Relaxed structures from a DFT study of SiBr2Cl adsorbed on Si-terminated NbSi2(10-12)

They can include metastable forms and reference structures, such as a clean host or a free molecule. Learned potentials proposed many of the starting structures, and made any amorphous part.

A slab (Br2ClNb27Si61), relaxed in rev-vdW-DF2 with the first 45 atoms held:
91
Lattice="14.3393 0 0 -4.658 10.7008 0 0 0 25" pbc="T T F"
Si 10.837 1.617 6
Si 6.56 2.243 6.037
Si -0.275 5.184 6
Si 9.787 5.81 6.037
Si 2.952 8.751 6
Si -1.325 9.377 6.037
Si 13.782 0.504 6.487
Si 2.67 4.071 6.487
Si 5.897 7.638 6.487
Nb 8.364 0.541 6.881
Si 4.105 1.081 6.863
Nb 11.592 4.108 6.881
Si 7.332 4.648 6.863
Nb 0.479 7.674 6.881
Si 10.559 8.215 6.863
Nb 0.284 2.986 7.313
Nb 3.511 6.553 7.313
Nb 6.738 10.12 7.313
Nb 1.702 0.082 7.744
Nb 4.929 3.648 7.744
Nb 8.156 7.215 7.744
Si 9.119 3.031 7.763
Si -1.993 6.598 7.763
Si 1.234 10.165 7.763
Si 12.238 1.901 8.138
Si 1.126 5.468 8.138
Si 4.353 9.035 8.138
Si 6.803 2.023 8.588
Si 2.526 2.649 8.626
Si 10.03 5.59 8.588
Si 5.753 6.216 8.626
Si -1.082 9.157 8.588
Si 8.981 9.783 8.626
Si 9.748 0.911 9.076
Si -1.364 4.478 9.076
Si 1.863 8.045 9.076
Nb 4.331 0.947 9.47
Si 0.071 1.487 9.451
Nb 7.558 4.514 9.47
Si 3.298 5.054 9.451
Nb 10.785 8.081 9.47
Si 6.525 8.621 9.451
Nb 10.589 3.393 9.901
Nb -0.523 6.96 9.901
Nb 2.704 10.526 9.901
Nb 12.007 0.488 10.311
Si 5.081 3.438 10.317
Nb 0.895 4.062 10.295
Si 8.319 6.992 10.316
Nb 4.119 7.632 10.304
Si -2.798 10.556 10.329
Si 8.228 2.282 10.745
Si 11.449 5.877 10.702
Si 0.328 9.44 10.704
Si 12.838 3.066 11.17
Si 5.951 5.997 11.214
Si 1.715 6.635 11.169
Si 9.185 9.561 11.234
Si 4.953 10.214 11.182
Si 2.698 2.42 11.273
Si 5.714 1.319 11.736
Si 8.951 4.89 11.718
Si -2.183 8.473 11.707
Nb 0.301 1.381 12.03
Nb 3.516 4.975 12.011
Nb 6.769 8.519 12.032
Si 10.485 1.883 12.202
Si -0.65 5.46 12.202
Si 2.643 8.975 12.174
Nb 3.351 0.199 12.438
Nb 6.603 3.795 12.434
Nb 9.812 7.341 12.407
Nb 11.227 4.469 12.85
Nb 0.073 7.98 12.846
Nb 7.974 0.867 12.938
Si 1.122 3.792 12.929
Si 12.293 0.229 12.953
Si 4.426 7.311 12.957
Si 4.287 2.801 13.138
Si 7.408 6.248 13.167
Si -3.734 9.775 13.218
Si 1.071 10.247 13.471
Si 12.82 2.602 13.566
Si 9.046 3.305 13.627
Si 1.674 6.139 13.576
Si -2.192 6.861 13.596
Si 4.953 9.694 13.562
Si 7.012 3.516 14.894
Br 3.454 1.564 14.958
Br 7.365 1.317 15.731
Cl 6.733 4.605 16.64

A slab (Br2ClNb27Si61), relaxed in rev-vdW-DF2 with the first 45 atoms held:
91
Lattice="14.3393 0 0 -4.658 10.7008 0 0 0 25" pbc="T T F"
Si 10.837 1.617 6
Si 6.56 2.243 6.037
Si -0.275 5.184 6
Si 9.787 5.81 6.037
Si 2.952 8.751 6
Si -1.325 9.377 6.037
Si 13.782 0.504 6.487
Si 2.67 4.071 6.487
Si 5.897 7.638 6.487
Nb 8.364 0.541 6.881
Si 4.105 1.081 6.863
Nb 11.592 4.108 6.881
Si 7.332 4.648 6.863
Nb 0.479 7.674 6.881
Si 10.559 8.215 6.863
Nb 0.284 2.986 7.313
Nb 3.511 6.553 7.313
Nb 6.738 10.12 7.313
Nb 1.702 0.082 7.744
Nb 4.929 3.648 7.744
Nb 8.156 7.215 7.744
Si 9.119 3.031 7.763
Si -1.993 6.598 7.763
Si 1.234 10.165 7.763
Si 12.238 1.901 8.138
Si 1.126 5.468 8.138
Si 4.353 9.035 8.138
Si 6.803 2.023 8.588
Si 2.526 2.649 8.626
Si 10.03 5.59 8.588
Si 5.753 6.216 8.626
Si -1.082 9.157 8.588
Si 8.981 9.783 8.626
Si 9.748 0.911 9.076
Si -1.364 4.478 9.076
Si 1.863 8.045 9.076
Nb 4.331 0.947 9.47
Si 0.071 1.487 9.451
Nb 7.558 4.514 9.47
Si 3.298 5.054 9.451
Nb 10.785 8.081 9.47
Si 6.525 8.621 9.451
Nb 10.589 3.393 9.901
Nb -0.523 6.96 9.901
Nb 2.704 10.526 9.901
Nb 12.01 0.49 10.315
Si 5.079 3.418 10.325
Nb 0.896 4.056 10.308
Si 8.337 7.004 10.345
Nb 4.111 7.632 10.302
Si -2.799 10.557 10.322
Si 8.219 2.305 10.714
Si 11.438 5.891 10.733
Si 0.329 9.438 10.707
Si 12.845 3.058 11.158
Si 5.923 5.977 11.181
Si 1.724 6.633 11.177
Si 4.943 10.2 11.183
Si 2.732 2.43 11.258
Si 9.182 9.546 11.262
Si 5.705 1.325 11.713
Si 8.935 4.92 11.718
Si -2.189 8.46 11.704
Nb 0.317 1.374 12.039
Nb 3.532 4.948 12.036
Nb 6.741 8.509 12.029
Si 10.471 1.864 12.202
Si -0.629 5.443 12.194
Si 2.573 9.029 12.21
Nb 3.358 0.202 12.413
Nb 6.581 3.778 12.42
Nb 9.797 7.343 12.52
Nb 7.962 0.868 12.865
Si 1.167 3.795 12.947
Nb 11.213 4.427 12.877
Si 4.386 7.342 12.935
Nb 0.08 8.018 12.857
Si 12.263 0.181 12.962
Si 4.204 2.634 13.217
Si 7.284 6.223 13.17
Si -3.669 9.796 13.21
Si 12.816 2.55 13.534
Si 8.901 3.239 13.523
Si 1.714 6.182 13.577
Si -2.122 6.837 13.573
Si 4.893 9.702 13.583
Si 1.03 10.428 13.605
Si 10.769 4.898 15.378
Br 9.237 6.796 15.374
Cl 9.796 3.598 16.715
Br -1.926 5.742 16.73

A slab (Br2ClNb27Si61), relaxed in rev-vdW-DF2 with the first 45 atoms held:
91
Lattice="14.3393 0 0 -4.658 10.7008 0 0 0 25" pbc="T T F"
Si 10.837 1.617 6
Si 6.56 2.243 6.037
Si -0.275 5.184 6
Si 9.787 5.81 6.037
Si 2.952 8.751 6
Si -1.325 9.377 6.037
Si 13.782 0.504 6.487
Si 2.67 4.071 6.487
Si 5.897 7.638 6.487
Nb 8.364 0.541 6.881
Si 4.105 1.081 6.863
Nb 11.592 4.108 6.881
Si 7.332 4.648 6.863
Nb 0.479 7.674 6.881
Si 10.559 8.215 6.863
Nb 0.284 2.986 7.313
Nb 3.511 6.553 7.313
Nb 6.738 10.12 7.313
Nb 1.702 0.082 7.744
Nb 4.929 3.648 7.744
Nb 8.156 7.215 7.744
Si 9.119 3.031 7.763
Si -1.993 6.598 7.763
Si 1.234 10.165 7.763
Si 12.238 1.901 8.138
Si 1.126 5.468 8.138
Si 4.353 9.035 8.138
Si 6.803 2.023 8.588
Si 2.526 2.649 8.626
Si 10.03 5.59 8.588
Si 5.753 6.216 8.626
Si -1.082 9.157 8.588
Si 8.981 9.783 8.626
Si 9.748 0.911 9.076
Si -1.364 4.478 9.076
Si 1.863 8.045 9.076
Nb 4.331 0.947 9.47
Si 0.071 1.487 9.451
Nb 7.558 4.514 9.47
Si 3.298 5.054 9.451
Nb 10.785 8.081 9.47
Si 6.525 8.621 9.451
Nb 10.589 3.393 9.901
Nb -0.523 6.96 9.901
Nb 2.704 10.526 9.901
Nb 11.996 0.498 10.303
Si 5.086 3.423 10.323
Nb 0.898 4.056 10.314
Si 8.307 6.985 10.326
Nb 4.123 7.624 10.308
Si -2.776 10.57 10.346
Si 8.215 2.304 10.707
Si 11.446 5.872 10.714
Si 0.326 9.458 10.733
Si 12.828 3.066 11.183
Si 1.734 6.625 11.158
Si 9.151 9.543 11.182
Si 4.952 10.2 11.177
Si 2.727 2.412 11.263
Si 5.959 5.996 11.259
Si 5.697 1.326 11.703
Si 8.932 4.891 11.714
Si -2.178 8.487 11.719
Nb 0.286 1.374 12.029
Nb 3.543 4.941 12.039
Nb 6.76 8.514 12.037
Si 10.459 1.895 12.211
Si -0.641 5.43 12.202
Si 2.599 9.011 12.195
Nb 6.585 3.768 12.413
Nb 9.808 7.344 12.42
Nb 3.343 0.208 12.521
Si 12.269 0.207 12.937
Nb 7.966 0.884 12.857
Nb 11.19 4.435 12.865
Si 4.393 7.362 12.946
Nb 0.101 7.994 12.877
Si 1.15 3.746 12.961
Si 4.217 2.661 13.21
Si 7.431 6.2 13.218
Si -3.829 9.79 13.173
Si 1.702 6.116 13.532
Si -2.21 6.806 13.526
Si 12.778 2.569 13.583
Si 8.916 3.293 13.606
Si 4.941 9.749 13.577
Si 1.104 10.405 13.574
Si -0.345 8.464 15.378
Br -1.879 10.36 15.375
Cl -1.32 7.165 16.717
Br 1.304 9.305 16.729

A slab (Br2ClNb27Si61), relaxed in rev-vdW-DF2 with the first 45 atoms held:
91
Lattice="14.3393 0 0 -4.658 10.7008 0 0 0 25" pbc="T T F"
Si 10.837 1.617 6
Si 6.56 2.243 6.037
Si -0.275 5.184 6
Si 9.787 5.81 6.037
Si 2.952 8.751 6
Si -1.325 9.377 6.037
Si 13.782 0.504 6.487
Si 2.67 4.071 6.487
Si 5.897 7.638 6.487
Nb 8.364 0.541 6.881
Si 4.105 1.081 6.863
Nb 11.592 4.108 6.881
Si 7.332 4.648 6.863
Nb 0.479 7.674 6.881
Si 10.559 8.215 6.863
Nb 0.284 2.986 7.313
Nb 3.511 6.553 7.313
Nb 6.738 10.12 7.313
Nb 1.702 0.082 7.744
Nb 4.929 3.648 7.744
Nb 8.156 7.215 7.744
Si 9.119 3.031 7.763
Si -1.993 6.598 7.763
Si 1.234 10.165 7.763
Si 12.238 1.901 8.138
Si 1.126 5.468 8.138
Si 4.353 9.035 8.138
Si 6.803 2.023 8.588
Si 2.526 2.649 8.626
Si 10.03 5.59 8.588
Si 5.753 6.216 8.626
Si -1.082 9.157 8.588
Si 8.981 9.783 8.626
Si 9.748 0.911 9.076
Si -1.364 4.478 9.076
Si 1.863 8.045 9.076
Nb 4.331 0.947 9.47
Si 0.071 1.487 9.451
Nb 7.558 4.514 9.47
Si 3.298 5.054 9.451
Nb 10.785 8.081 9.47
Si 6.525 8.621 9.451
Nb 10.589 3.393 9.901
Nb -0.523 6.96 9.901
Nb 2.704 10.526 9.901
Nb 12.009 0.489 10.314
Si 5.079 3.418 10.326
Nb 0.896 4.057 10.308
Si 8.336 7.002 10.345
Nb 4.111 7.631 10.303
Si -2.8 10.557 10.322
Si 8.219 2.306 10.715
Si 11.438 5.891 10.729
Si 0.329 9.439 10.708
Si 12.845 3.057 11.156
Si 5.924 5.976 11.183
Si 1.725 6.634 11.177
Si 4.943 10.2 11.185
Si 2.731 2.43 11.259
Si 9.181 9.546 11.261
Si 5.705 1.324 11.713
Si 8.935 4.92 11.717
Si -2.189 8.459 11.707
Nb 0.315 1.374 12.039
Nb 3.533 4.947 12.037
Nb 6.741 8.508 12.028
Si 10.47 1.865 12.205
Si -0.628 5.444 12.192
Si 2.573 9.027 12.21
Nb 3.357 0.201 12.413
Nb 6.582 3.777 12.421
Nb 9.794 7.342 12.516
Nb 7.961 0.866 12.863
Si 1.165 3.794 12.945
Nb 11.215 4.43 12.872
Si 4.387 7.338 12.937
Nb 0.079 8.015 12.86
Si 12.26 0.18 12.962
Si 4.206 2.632 13.216
Si 7.285 6.222 13.172
Si -3.672 9.796 13.208
Si 12.811 2.549 13.531
Si 8.902 3.237 13.532
Si 1.711 6.18 13.576
Si -2.124 6.834 13.571
Si 4.888 9.697 13.584
Si 1.03 10.428 13.605
Si 10.754 4.88 15.37
Br 9.247 6.791 15.385
Br 9.597 3.402 16.697
Cl -2.125 5.553 16.721
